Relaxed surfaces of Ca2PdSi (P21/m)

Miller indices refer to the conventional cell with roughly a = 5.6 Å, b = 4.3 Å, c = 8.4 Å, beta = 103.3°. A slab's termination, or an adsorbate's site, needn't be the most stable one. Unless it was free, the lattice is the bulk crystal's, which may come from another functional.

A (10-1) slab (12 Ca, 6 Pd and 6 Si atoms), relaxed in r2SCAN:
24
Lattice="4.4674 0 0 0 8.9931 0 0 0 27.771" pbc="T T F"
Ca 3.351 3.3 7.616
Ca 3.351 7.874 7.594
Si 1.117 1.112 8.452
Pd 1.117 5.581 8.507
Pd 3.351 1.08 9.391
Si 3.351 5.59 9.438
Ca 1.117 3.375 10.435
Ca 1.117 7.804 10.358
Ca 3.351 1.042 12.426
Ca 3.351 5.625 12.499
Pd 1.117 3.319 13.418
Si 1.117 7.846 13.422
Si 3.351 3.306 14.349
Pd 3.351 7.833 14.353
Ca 1.117 1.118 15.345
Ca 1.117 5.528 15.272
Ca 3.351 7.778 17.336
Ca 3.351 3.348 17.413
Si 1.117 5.563 18.333
Pd 1.117 1.08 18.381
Si 3.351 1.047 19.319
Pd 3.351 5.572 19.264
Ca 1.117 3.279 20.177
Ca 1.117 7.853 20.155
